Relaxed structures from a DFT study of an adatom of H on free-standing monolayer 2H-WTe2

They can include metastable forms and reference structures, such as a clean host or a free molecule. Learned potentials proposed many of the starting structures, and made any amorphous part.

A slab (HTe72W36, charge +2, net moment 1 μB), relaxed in r2SCAN+rVV10:
109
Lattice="21.2283 0 0 -10.6142 18.3843 0 0 0 20" pbc="T T F"
Te 3.537 2.038 8.201
Te 7.074 2.045 8.18
Te 10.616 2.045 8.172
Te 14.156 2.043 8.18
Te 17.693 2.04 8.205
Te -1.769 5.104 8.187
Te 1.77 5.106 8.19
Te 5.311 5.103 8.186
Te 8.849 5.104 8.172
Te 12.382 5.106 8.173
Te 15.923 5.103 8.184
Te -3.541 8.168 8.174
Te 0.003 8.168 8.183
Te 3.543 8.168 8.173
Te 7.078 8.169 8.171
Te 10.617 8.169 8.171
Te 14.152 8.167 8.172
Te -5.306 11.233 8.173
Te -1.768 11.232 8.172
Te 1.769 11.234 8.172
Te 5.31 11.233 8.172
Te 8.851 11.232 8.187
Te 12.378 11.234 8.183
Te -7.076 14.295 8.196
Te -3.54 14.298 8.178
Te 0.002 14.3 8.172
Te 3.542 14.297 8.182
Te 7.076 14.297 8.193
Te 10.616 14.303 8.199
Te -5.304 17.365 8.193
Te -1.767 17.362 8.175
Te 1.769 17.364 8.175
Te 5.308 17.365 8.19
Te 0.003 2.038 8.259
Te -8.849 17.364 8.256
Te 8.851 17.361 8.258
W 3.564 0.005 10.018
W 7.089 0.005 9.983
W 10.613 0.005 9.975
W 14.146 -0.001 9.984
W 17.663 0.005 10.019
W 1.799 3.086 10.018
W 5.308 3.061 9.993
W 8.847 3.062 9.977
W 12.386 3.065 9.977
W 15.917 3.064 9.993
W 19.437 3.087 10.018
W -3.535 6.132 9.983
W -0.003 6.128 9.99
W 3.541 6.132 9.983
W 7.087 6.131 9.977
W 10.613 6.13 9.975
W 14.148 6.127 9.977
W -1.774 9.191 9.976
W 1.78 9.194 9.976
W 5.309 9.192 9.975
W 8.847 9.179 9.978
W 12.386 9.186 9.978
W 15.917 9.193 9.975
W 3.539 12.246 9.977
W 7.073 12.246 9.984
W 14.155 12.239 9.984
W -3.535 12.253 9.976
W -0.001 12.258 9.974
W 10.617 12.262 9.994
W -5.3 15.319 9.99
W -1.767 15.316 9.976
W 1.769 15.32 9.976
W 5.302 15.322 9.991
W 8.842 15.284 10.018
W 12.388 15.291 10.018
W -10.613 18.382 10.095
H 0 -0.001 11.829
Te 7.09 2.046 11.787
Te 10.616 2.044 11.779
Te 14.141 2.044 11.787
Te 3.564 2.054 11.821
Te 17.666 2.056 11.818
Te 0.003 2.187 11.824
Te -1.781 5.146 11.807
Te 1.783 5.147 11.804
Te 5.319 5.115 11.782
Te 8.851 5.106 11.779
Te 12.38 5.107 11.778
Te 15.914 5.116 11.784
Te -3.543 8.178 11.78
Te 0.002 8.184 11.778
Te 3.545 8.178 11.782
Te 7.077 8.169 11.781
Te 10.617 8.166 11.781
Te 14.153 8.167 11.78
Te -5.298 11.226 11.782
Te -1.766 11.234 11.778
Te 1.766 11.235 11.778
Te 5.302 11.225 11.784
Te 8.844 11.219 11.782
Te 12.386 11.22 11.786
Te -7.047 14.263 11.799
Te -3.526 14.29 11.783
Te 0.001 14.297 11.778
Te 3.527 14.289 11.781
Te 7.047 14.265 11.802
Te 10.616 14.272 11.825
Te -8.72 17.289 11.829
Te 8.722 17.286 11.826
Te -5.262 17.356 11.801
Te -1.757 17.359 11.78
Te 1.759 17.361 11.78
Te 5.265 17.355 11.805

A slab (HTe72W36, charge +1), relaxed in r2SCAN+rVV10:
109
Lattice="21.2283 0 0 -10.6142 18.3843 0 0 0 20" pbc="T T F"
Te 3.536 2.041 8.208
Te 7.075 2.046 8.184
Te 10.614 2.046 8.174
Te 14.155 2.047 8.187
Te 17.693 2.042 8.206
Te -1.772 5.107 8.198
Te 1.771 5.108 8.193
Te 5.309 5.103 8.184
Te 8.846 5.108 8.175
Te 12.382 5.108 8.175
Te 15.918 5.103 8.187
Te -3.541 8.169 8.176
Te 0 8.167 8.182
Te 3.541 8.169 8.176
Te 7.079 8.17 8.172
Te 10.614 8.17 8.172
Te 14.149 8.169 8.176
Te -5.308 11.232 8.175
Te -1.769 11.233 8.175
Te 1.77 11.233 8.172
Te 5.309 11.234 8.172
Te 8.85 11.236 8.183
Te 12.381 11.236 8.184
Te -7.074 14.297 8.195
Te -3.539 14.299 8.182
Te 0 14.299 8.173
Te 3.54 14.301 8.181
Te 7.078 14.298 8.191
Te 10.617 14.303 8.201
Te -5.305 17.365 8.195
Te -1.768 17.365 8.177
Te 1.769 17.366 8.174
Te 5.307 17.366 8.193
Te 0 2.04 8.26
Te -8.846 17.365 8.258
Te 8.85 17.367 8.261
W 3.567 0.007 10.02
W 7.086 0.003 9.985
W 10.616 0.003 9.975
W 14.144 0.001 9.984
W 17.661 0.01 10.019
W 1.791 3.088 10.019
W 5.311 3.065 9.994
W 8.848 3.066 9.978
W 12.379 3.068 9.978
W 15.921 3.065 9.996
W 19.438 3.083 10.021
W 0.002 6.132 9.992
W 3.544 6.133 9.984
W 7.08 6.131 9.976
W 10.614 6.13 9.975
W 14.147 6.129 9.979
W 17.682 6.136 9.986
W -1.772 9.191 9.977
W 1.771 9.193 9.975
W 5.311 9.193 9.973
W 8.847 9.188 9.975
W 12.38 9.189 9.977
W 15.919 9.191 9.976
W -7.071 12.246 9.984
W 7.072 12.249 9.98
W -3.539 12.252 9.977
W 0.002 12.256 9.973
W 3.539 12.252 9.973
W 10.616 12.259 9.992
W -5.301 15.319 9.992
W -1.765 15.321 9.976
W 1.766 15.323 9.975
W 5.305 15.32 9.988
W 8.841 15.29 10.016
W 12.391 15.291 10.018
W 0.004 0 10.095
Te 7.09 2.047 11.785
Te 10.614 2.044 11.778
Te 14.139 2.046 11.784
Te 3.563 2.058 11.817
Te 17.667 2.056 11.821
Te 0.003 2.186 11.825
Te -1.784 5.149 11.801
Te 1.785 5.149 11.803
Te 5.318 5.117 11.784
Te 8.848 5.11 11.776
Te 12.378 5.109 11.779
Te 15.909 5.117 11.786
Te -3.543 8.18 11.782
Te 0.001 8.185 11.781
Te 3.544 8.181 11.777
Te 7.078 8.172 11.776
Te 10.613 8.168 11.778
Te 14.149 8.171 11.778
Te -5.3 11.226 11.781
Te -1.766 11.235 11.775
Te 1.769 11.235 11.774
Te 5.301 11.228 11.777
Te 8.842 11.223 11.78
Te 12.386 11.223 11.783
Te -7.046 14.265 11.801
Te -3.524 14.291 11.781
Te 0.002 14.296 11.775
Te 3.527 14.292 11.776
Te 7.049 14.266 11.798
Te 10.615 14.272 11.818
Te -8.718 17.288 11.828
Te 8.722 17.289 11.822
Te -5.262 17.355 11.802
Te -1.757 17.362 11.779
Te 1.759 17.362 11.78
Te 5.264 17.355 11.801
H -10.607 18.378 11.828

A slab (HTe72W36, charge +1), relaxed in r2SCAN+rVV10:
109
Lattice="21.2283 0 0 -10.6142 18.3843 0 0 0 20" pbc="T T F"
Te 10.617 2.045 7.513
Te 14.151 2.045 7.513
Te -0.008 2.062 7.493
Te 3.546 2.062 7.493
Te -1.775 5.112 7.514
Te 5.314 5.112 7.513
Te 8.848 5.107 7.513
Te 15.919 5.107 7.513
Te 0 8.172 7.513
Te 3.538 8.172 7.513
Te 10.615 8.168 7.513
Te 14.152 8.168 7.513
Te -5.305 11.227 7.514
Te -1.768 11.234 7.513
Te 5.306 11.234 7.513
Te 8.844 11.226 7.513
Te -7.063 14.282 7.493
Te 0.001 14.298 7.513
Te 3.538 14.298 7.513
Te 10.602 14.282 7.493
Te -5.286 17.36 7.493
Te -1.761 17.366 7.513
Te 5.3 17.366 7.513
Te 8.825 17.36 7.493
Te 7.075 2.041 7.598
Te 17.693 2.041 7.598
Te 1.769 5.099 7.6
Te 12.384 5.107 7.574
Te -3.538 8.171 7.577
Te 7.076 8.171 7.577
Te 1.769 11.235 7.576
Te 12.384 11.237 7.598
Te -3.544 14.302 7.6
Te 7.083 14.302 7.6
Te 1.77 17.363 7.577
Te -8.845 17.363 7.684
W 10.574 0.028 9.336
W 14.193 0.028 9.336
W 3.708 0.098 9.344
W 21.059 0.098 9.344
W 1.769 2.973 9.341
W 12.384 3.018 9.335
W -1.703 3.101 9.342
W 5.242 3.101 9.341
W 8.898 3.094 9.337
W 15.87 3.094 9.337
W 7.081 6.079 9.336
W 17.687 6.079 9.336
W -0.057 6.158 9.337
W 3.596 6.157 9.337
W 10.574 6.151 9.335
W 14.193 6.151 9.335
W 1.769 9.143 9.335
W 12.384 9.132 9.337
W -1.726 9.217 9.335
W 5.264 9.217 9.335
W 8.89 9.213 9.336
W 15.877 9.213 9.336
W -3.541 12.191 9.337
W 7.08 12.191 9.337
W -7.011 12.294 9.342
W -0.043 12.281 9.335
W 3.581 12.281 9.335
W 10.55 12.294 9.341
W 12.384 15.124 9.344
W 1.769 15.27 9.335
W -5.386 15.366 9.341
W -1.714 15.355 9.337
W 5.253 15.355 9.337
W 8.924 15.366 9.341
W -3.539 18.309 9.341
W 7.077 18.309 9.341
Te -8.845 17.363 10.816
Te 7.08 2.045 11.082
Te 17.687 2.044 11.082
Te 1.769 5.105 11.077
Te 12.384 5.107 11.096
Te -3.537 8.171 11.094
Te 7.076 8.171 11.093
Te 1.769 11.235 11.092
Te 12.383 11.231 11.082
Te -3.539 14.3 11.077
Te 7.078 14.299 11.076
Te 1.77 17.362 11.093
Te 10.619 2.045 11.158
Te 14.149 2.045 11.158
Te -0.01 2.075 11.193
Te 3.549 2.075 11.192
Te -1.777 5.118 11.163
Te 5.316 5.118 11.162
Te 8.849 5.109 11.158
Te 15.918 5.109 11.158
Te 0.001 8.174 11.158
Te 3.538 8.174 11.158
Te 10.614 8.166 11.158
Te 14.153 8.166 11.158
Te -5.301 11.222 11.163
Te -1.765 11.233 11.158
Te 5.304 11.233 11.158
Te 8.839 11.221 11.162
Te -7.053 14.273 11.193
Te 0.003 14.297 11.158
Te 3.536 14.296 11.158
Te 10.591 14.273 11.193
Te -5.273 17.356 11.193
Te -1.754 17.364 11.162
Te 5.293 17.364 11.163
Te 8.811 17.356 11.192
H -8.845 17.363 12.508

A slab (HTe72W36, net moment 1 μB), relaxed in r2SCAN+rVV10:
109
Lattice="21.2283 0 0 -10.6142 18.3843 0 0 0 20" pbc="T T F"
Te -0.002 2.028 7.614
Te 7.078 2.043 7.585
Te 10.619 2.043 7.584
Te 14.157 2.043 7.595
Te 17.694 2.044 7.599
Te 3.54 2.062 7.567
Te -1.767 5.101 7.607
Te 1.766 5.101 7.603
Te 5.31 5.115 7.582
Te 8.848 5.11 7.586
Te 12.387 5.108 7.591
Te 15.924 5.108 7.596
Te -3.537 8.171 7.601
Te -0.001 8.169 7.598
Te 3.536 8.172 7.594
Te 7.077 8.174 7.59
Te 10.617 8.174 7.593
Te 14.155 8.172 7.597
Te -5.311 11.239 7.605
Te -1.771 11.234 7.599
Te 1.768 11.234 7.596
Te 5.309 11.237 7.596
Te 8.845 11.238 7.595
Te 12.387 11.237 7.599
Te -7.09 14.304 7.617
Te -3.545 14.299 7.604
Te 0 14.296 7.593
Te 3.542 14.299 7.598
Te 7.083 14.302 7.601
Te 10.623 14.307 7.623
Te -8.845 17.363 7.631
Te -5.289 17.355 7.564
Te -1.76 17.36 7.584
Te 1.772 17.361 7.591
Te 5.309 17.361 7.593
Te 8.857 17.366 7.625
W 3.582 0.023 9.341
W 0.007 -0.001 9.438
W 10.616 0.002 9.386
W 17.677 0.006 9.398
W 1.767 3.051 9.4
W 5.305 3.074 9.378
W 8.851 3.066 9.381
W 12.383 3.065 9.388
W 15.924 3.067 9.396
W 19.461 3.057 9.408
W -3.54 6.128 9.399
W 0.001 6.131 9.4
W 3.545 6.127 9.39
W 7.077 6.128 9.386
W 10.616 6.128 9.388
W 14.153 6.128 9.394
W -5.307 9.192 9.399
W -1.767 9.192 9.399
W 1.768 9.191 9.395
W 5.308 9.192 9.391
W 8.845 9.192 9.391
W 12.385 9.193 9.396
W 10.614 12.244 9.398
W -3.537 12.255 9.401
W 0 12.257 9.396
W 3.538 12.255 9.394
W 7.077 12.259 9.398
W 14.149 12.258 9.408
W -8.846 15.327 9.439
W -5.318 15.328 9.401
W -1.765 15.325 9.391
W 1.768 15.321 9.392
W 5.311 15.322 9.398
W 8.841 15.315 9.415
W -3.533 18.377 9.378
W 3.539 18.381 9.391
Te 3.55 2.033 11.179
Te 7.077 2.043 11.171
Te 10.613 2.044 11.185
Te 14.149 2.043 11.188
Te 17.684 2.044 11.203
Te 0.004 2.055 11.218
Te -1.769 5.109 11.198
Te 1.777 5.104 11.191
Te 5.312 5.105 11.187
Te 8.846 5.105 11.184
Te 12.381 5.105 11.189
Te 15.919 5.107 11.196
Te -3.537 8.171 11.197
Te 0.003 8.172 11.199
Te 3.54 8.169 11.19
Te 7.077 8.167 11.188
Te 10.613 8.168 11.189
Te 14.152 8.168 11.195
Te -5.305 11.233 11.2
Te -1.766 11.236 11.198
Te 1.769 11.235 11.194
Te 5.306 11.232 11.193
Te 8.841 11.228 11.196
Te 12.381 11.228 11.202
Te -7.064 14.296 11.216
Te -3.537 14.306 11.191
Te 0 14.301 11.192
Te 3.536 14.299 11.191
Te 7.068 14.294 11.206
Te 10.604 14.277 11.209
Te -5.309 17.378 11.182
Te -1.768 17.368 11.186
Te 1.767 17.365 11.188
Te 5.299 17.363 11.197
Te 8.822 17.365 11.206
Te -8.894 17.335 11.297
H 11.104 16.631 12.436

A slab (HTe72W36, net moment 1 μB), relaxed in r2SCAN+rVV10:
109
Lattice="21.2283 0 0 -10.6142 18.3843 0 0 0 20" pbc="T T F"
Te 3.535 2.041 8.189
Te 7.07 2.043 8.18
Te 10.611 2.044 8.163
Te 14.152 2.043 8.179
Te 17.687 2.042 8.189
Te -1.773 5.109 8.185
Te 1.767 5.109 8.187
Te 5.304 5.102 8.181
Te 8.843 5.106 8.16
Te 12.379 5.106 8.162
Te 15.919 5.103 8.181
Te -3.542 8.172 8.163
Te -0.002 8.17 8.174
Te 3.537 8.171 8.162
Te 7.075 8.169 8.163
Te 10.612 8.168 8.162
Te 14.148 8.169 8.161
Te -5.309 11.232 8.163
Te -1.771 11.234 8.159
Te 1.766 11.234 8.161
Te 5.304 11.232 8.163
Te 8.845 11.236 8.179
Te 12.378 11.235 8.18
Te -7.077 14.295 8.186
Te -3.54 14.298 8.174
Te -0.002 14.297 8.161
Te 3.535 14.298 8.172
Te 7.071 14.296 8.186
Te 10.612 14.297 8.189
Te -5.307 17.361 8.187
Te -1.77 17.363 8.162
Te 1.764 17.363 8.163
Te 5.301 17.361 8.186
Te -0.002 2.034 8.296
Te -8.854 17.365 8.294
Te 8.851 17.367 8.298
W 3.597 0.028 10.017
W 10.611 -0.001 9.961
W 17.623 0.03 10.016
W 1.824 3.103 10.017
W 5.298 3.059 9.984
W 8.849 3.069 9.964
W 12.375 3.068 9.964
W 15.924 3.059 9.984
W 19.399 3.104 10.016
W -3.541 6.143 9.973
W -0.003 6.136 9.982
W 3.536 6.144 9.973
W 7.083 6.13 9.964
W 10.61 6.126 9.961
W 14.141 6.131 9.964
W -1.776 9.198 9.963
W 1.772 9.197 9.963
W 5.305 9.19 9.961
W 8.844 9.183 9.964
W 12.38 9.182 9.964
W 15.917 9.19 9.961
W -7.066 12.246 9.972
W -3.536 12.248 9.963
W 3.533 12.25 9.962
W 7.062 12.246 9.972
W -0.003 12.254 9.959
W 10.611 12.261 9.984
W 8.837 15.249 10.016
W -5.302 15.313 9.982
W -1.764 15.321 9.963
W 1.76 15.32 9.962
W 5.295 15.314 9.981
W 12.387 15.25 10.016
W -3.526 18.376 9.973
W 3.521 18.377 9.972
W 0.003 0 10.143
H 0.004 0.007 11.841
Te 7.089 2.045 11.765
Te 10.612 2.042 11.761
Te 14.134 2.045 11.766
Te 3.567 2.06 11.824
Te 17.655 2.061 11.823
Te -0.003 2.211 11.808
Te 5.315 5.118 11.765
Te 8.847 5.108 11.764
Te 12.376 5.108 11.763
Te 15.908 5.118 11.764
Te -1.788 5.159 11.795
Te 1.783 5.159 11.794
Te -3.545 8.184 11.766
Te -0.002 8.191 11.763
Te 3.54 8.184 11.767
Te 7.074 8.17 11.761
Te 10.612 8.164 11.762
Te 14.149 8.17 11.763
Te -5.299 11.223 11.765
Te -1.768 11.236 11.763
Te 1.763 11.236 11.761
Te 5.294 11.223 11.765
Te 8.837 11.219 11.766
Te 12.386 11.218 11.765
Te -7.041 14.256 11.794
Te -3.522 14.287 11.764
Te -0.002 14.294 11.761
Te 3.517 14.287 11.765
Te 7.035 14.257 11.793
Te 10.612 14.26 11.823
Te -8.702 17.277 11.81
Te -5.255 17.349 11.794
Te 5.25 17.349 11.793
Te 8.701 17.28 11.805
Te -1.757 17.358 11.767
Te 1.752 17.358 11.765

A slab (HTe72W36, net moment 1 μB), relaxed in r2SCAN+rVV10:
109
Lattice="21.2283 0 0 -10.6142 18.3843 0 0 0 20" pbc="T T F"
Te 3.537 2.042 8.188
Te 7.072 2.044 8.179
Te 10.614 2.045 8.161
Te 14.155 2.045 8.178
Te 17.691 2.044 8.187
Te -1.769 5.112 8.185
Te 1.771 5.11 8.186
Te 5.307 5.102 8.179
Te 8.846 5.107 8.159
Te 12.382 5.108 8.159
Te 15.922 5.105 8.178
Te -3.539 8.173 8.161
Te 0.001 8.172 8.172
Te 3.54 8.172 8.162
Te 7.078 8.169 8.161
Te 10.614 8.169 8.159
Te 14.151 8.17 8.161
Te -5.306 11.233 8.161
Te -1.768 11.235 8.159
Te 1.769 11.235 8.159
Te 5.307 11.233 8.161
Te 8.848 11.236 8.178
Te 12.381 11.237 8.179
Te -7.073 14.297 8.185
Te -3.537 14.299 8.172
Te 0 14.298 8.159
Te 3.537 14.299 8.172
Te 7.074 14.297 8.184
Te 10.614 14.299 8.187
Te -5.305 17.362 8.186
Te -1.767 17.363 8.162
Te 1.767 17.364 8.161
Te 5.304 17.362 8.184
Te 0 2.035 8.295
Te -8.853 17.366 8.295
Te 8.852 17.367 8.294
W 3.6 0.029 10.016
W 10.615 0.001 9.959
W 17.627 0.03 10.014
W 1.826 3.103 10.016
W 5.301 3.06 9.983
W 8.851 3.07 9.962
W 12.377 3.071 9.962
W 15.927 3.062 9.982
W 19.402 3.106 10.015
W -3.538 6.145 9.971
W 0.001 6.139 9.981
W 3.54 6.144 9.972
W 7.085 6.13 9.962
W 10.614 6.128 9.959
W 14.144 6.131 9.962
W -5.308 9.192 9.959
W -1.773 9.199 9.961
W 1.774 9.199 9.962
W 5.308 9.192 9.959
W 8.847 9.183 9.962
W 12.381 9.183 9.962
W -7.063 12.248 9.971
W -3.535 12.249 9.962
W 3.535 12.249 9.961
W 7.064 12.247 9.971
W 0 12.256 9.958
W 10.614 12.263 9.982
W 12.39 15.25 10.015
W -5.298 15.315 9.981
W -1.761 15.321 9.962
W 1.762 15.321 9.961
W 5.298 15.315 9.98
W 8.839 15.251 10.014
W -3.523 18.377 9.972
W 3.524 18.379 9.971
W -0.001 0 10.142
H -0.001 0 11.841
Te 7.092 2.045 11.764
Te 10.614 2.043 11.76
Te 14.137 2.047 11.763
Te 3.57 2.061 11.823
Te 17.658 2.062 11.822
Te -0.001 2.211 11.807
Te 5.318 5.119 11.764
Te 8.85 5.109 11.761
Te 12.379 5.11 11.761
Te 15.911 5.12 11.763
Te -1.785 5.162 11.793
Te 1.786 5.16 11.793
Te -3.542 8.186 11.765
Te 0.001 8.193 11.763
Te 3.543 8.186 11.765
Te 7.077 8.17 11.76
Te 10.614 8.165 11.761
Te 14.152 8.171 11.76
Te -5.297 11.224 11.765
Te -1.765 11.237 11.76
Te 1.766 11.237 11.76
Te 5.297 11.224 11.764
Te 8.84 11.219 11.763
Te 12.389 11.219 11.763
Te -7.037 14.258 11.793
Te -3.519 14.288 11.763
Te 0 14.295 11.76
Te 3.52 14.288 11.762
Te 7.038 14.258 11.792
Te 10.614 14.261 11.822
Te -8.701 17.278 11.807
Te 8.7 17.279 11.806
Te -5.253 17.35 11.793
Te -1.753 17.359 11.765
Te 1.755 17.36 11.764
Te 5.253 17.351 11.792

A slab (HTe72W36, charge +1), relaxed in HSE06:
109
Lattice="21.1208 0 0 -10.5604 18.2912 0 0 0 20" pbc="T T F"
Te 3.518 2.03 8.204
Te 7.04 2.035 8.179
Te 10.562 2.035 8.169
Te 14.085 2.035 8.183
Te 17.606 2.03 8.205
Te -1.761 5.08 8.193
Te 1.763 5.081 8.189
Te 5.283 5.077 8.178
Te 8.803 5.081 8.169
Te 12.322 5.081 8.169
Te 15.841 5.076 8.181
Te -3.522 8.129 8.171
Te 0.001 8.127 8.177
Te 3.523 8.129 8.171
Te 7.044 8.128 8.168
Te 10.562 8.128 8.167
Te 14.08 8.128 8.171
Te -5.281 11.177 8.171
Te -1.76 11.178 8.17
Te 1.761 11.178 8.168
Te 5.282 11.176 8.169
Te 8.805 11.179 8.181
Te 12.318 11.178 8.18
Te -7.041 14.226 8.193
Te -3.522 14.228 8.178
Te 0.001 14.228 8.169
Te 3.523 14.228 8.179
Te 7.042 14.224 8.19
Te 10.562 14.23 8.201
Te -5.279 17.277 8.19
Te -1.758 17.278 8.172
Te 1.761 17.278 8.171
Te 5.28 17.277 8.192
Te 0.001 2.027 8.258
Te -8.804 17.277 8.257
Te 8.805 17.277 8.261
W 3.549 0.006 10.014
W 7.049 0.002 9.977
W 10.563 0.004 9.968
W 14.072 0 9.979
W 17.572 0.007 10.016
W 15.843 3.049 9.99
W 1.781 3.071 10.013
W 5.284 3.05 9.986
W 8.805 3.051 9.969
W 12.318 3.052 9.971
W 19.343 3.068 10.016
W -3.526 6.105 9.978
W 0.003 6.102 9.984
W 3.527 6.103 9.976
W 7.045 6.099 9.968
W 10.563 6.098 9.967
W 14.078 6.097 9.971
W -5.281 9.145 9.968
W -1.762 9.146 9.969
W 1.763 9.148 9.968
W 5.285 9.145 9.966
W 8.803 9.14 9.969
W 12.319 9.141 9.97
W -7.035 12.184 9.978
W -3.521 12.191 9.969
W 0.002 12.195 9.966
W 3.521 12.189 9.968
W 7.036 12.185 9.977
W 10.563 12.194 9.987
W -5.275 15.242 9.985
W -1.756 15.244 9.969
W 1.757 15.245 9.97
W 5.279 15.241 9.985
W 8.794 15.211 10.013
W 12.327 15.215 10.014
W 0.002 0.001 10.094
H 21.114 0.006 11.833
Te 3.547 2.048 11.808
Te 7.056 2.037 11.775
Te 10.561 2.035 11.768
Te 14.067 2.037 11.775
Te 17.578 2.046 11.813
Te 0.005 2.18 11.819
Te -1.774 5.125 11.792
Te 1.777 5.125 11.792
Te 5.292 5.092 11.774
Te 8.805 5.084 11.766
Te 12.317 5.084 11.768
Te 15.831 5.092 11.776
Te -3.524 8.14 11.771
Te 0.001 8.145 11.77
Te 3.526 8.14 11.768
Te 7.043 8.129 11.766
Te 10.561 8.125 11.768
Te 14.08 8.129 11.767
Te -5.272 11.169 11.771
Te -1.757 11.179 11.765
Te 1.759 11.179 11.766
Te 5.274 11.168 11.77
Te 8.798 11.163 11.772
Te 12.325 11.163 11.774
Te -7.011 14.193 11.792
Te -3.507 14.219 11.771
Te 0.001 14.224 11.766
Te 3.508 14.218 11.769
Te 7.012 14.19 11.793
Te 10.561 14.196 11.811
Te -8.675 17.203 11.819
Te 8.676 17.198 11.817
Te -5.235 17.267 11.793
Te -1.748 17.274 11.769
Te 1.749 17.274 11.772
Te 5.236 17.266 11.795

A slab (HTe72W36, net moment 1 μB), relaxed in HSE06:
109
Lattice="21.1208 0 0 -10.5604 18.2912 0 0 0 20" pbc="T T F"
Te 3.522 2.034 8.188
Te 7.036 2.034 8.179
Te 10.559 2.035 8.158
Te 14.083 2.033 8.175
Te 17.6 2.034 8.183
Te -1.76 5.087 8.178
Te 1.763 5.086 8.182
Te 5.279 5.079 8.181
Te 8.8 5.082 8.159
Te 12.318 5.082 8.156
Te 15.841 5.079 8.174
Te -3.521 8.134 8.155
Te 0.002 8.13 8.171
Te 3.522 8.133 8.161
Te 7.041 8.129 8.162
Te 10.559 8.129 8.158
Te 14.079 8.13 8.156
Te -5.278 11.177 8.156
Te -1.758 11.18 8.155
Te 1.761 11.179 8.157
Te 5.279 11.176 8.161
Te 8.801 11.18 8.179
Te 12.318 11.18 8.176
Te -7.037 14.224 8.18
Te -3.52 14.228 8.17
Te 0.001 14.226 8.156
Te 3.521 14.227 8.172
Te 7.038 14.223 8.18
Te 10.561 14.225 8.185
Te -5.276 17.276 8.182
Te -1.757 17.276 8.158
Te 1.757 17.275 8.157
Te 5.277 17.274 8.179
Te 0.001 2.023 8.301
Te -8.809 17.281 8.303
Te 8.812 17.281 8.303
W 3.591 0.031 10.013
W 10.561 0.001 9.954
W 17.529 0.033 10.009
W 5.275 3.046 9.981
W 15.846 3.047 9.974
W 1.822 3.096 10.013
W 8.807 3.055 9.959
W 12.313 3.055 9.956
W 19.298 3.097 10.009
W -3.52 6.117 9.963
W 0 6.105 9.976
W 3.519 6.116 9.97
W 7.048 6.101 9.961
W 10.56 6.098 9.955
W 14.072 6.101 9.955
W -5.28 9.146 9.951
W 5.28 9.146 9.958
W 8.802 9.137 9.96
W 12.319 9.137 9.956
W -1.765 9.154 9.955
W 1.766 9.154 9.958
W -7.024 12.185 9.964
W -3.516 12.186 9.955
W 0.001 12.195 9.953
W 3.517 12.186 9.959
W 7.024 12.187 9.968
W 10.561 12.2 9.978
W -5.274 15.239 9.975
W -1.75 15.245 9.956
W 1.752 15.245 9.957
W 5.276 15.241 9.976
W 8.792 15.164 10.011
W 12.33 15.164 10.011
W -3.504 18.283 9.967
W 3.505 18.282 9.965
W 0.002 0.004 10.153
H 0.003 0.007 11.845
Te 7.057 2.034 11.758
Te 10.562 2.033 11.753
Te 14.065 2.035 11.753
Te 3.553 2.052 11.818
Te 17.566 2.054 11.814
Te -0.002 2.209 11.799
Te -1.779 5.138 11.786
Te 1.776 5.138 11.79
Te 5.29 5.095 11.759
Te 8.806 5.084 11.756
Te 12.317 5.084 11.753
Te 15.831 5.095 11.752
Te -3.525 8.146 11.756
Te 3.524 8.146 11.761
Te 7.041 8.13 11.756
Te 10.562 8.125 11.755
Te 14.081 8.13 11.75
Te -0.001 8.151 11.754
Te -5.268 11.166 11.756
Te -1.756 11.181 11.752
Te 1.756 11.182 11.755
Te 5.269 11.168 11.761
Te 8.794 11.164 11.757
Te 12.328 11.163 11.755
Te -7 14.183 11.787
Te -3.501 14.216 11.753
Te 0.001 14.223 11.754
Te 3.503 14.218 11.754
Te 7.001 14.186 11.79
Te 10.561 14.186 11.816
Te -8.651 17.186 11.799
Te 8.651 17.19 11.797
Te -5.223 17.262 11.788
Te -1.743 17.271 11.758
Te 1.745 17.272 11.758
Te 5.224 17.264 11.787
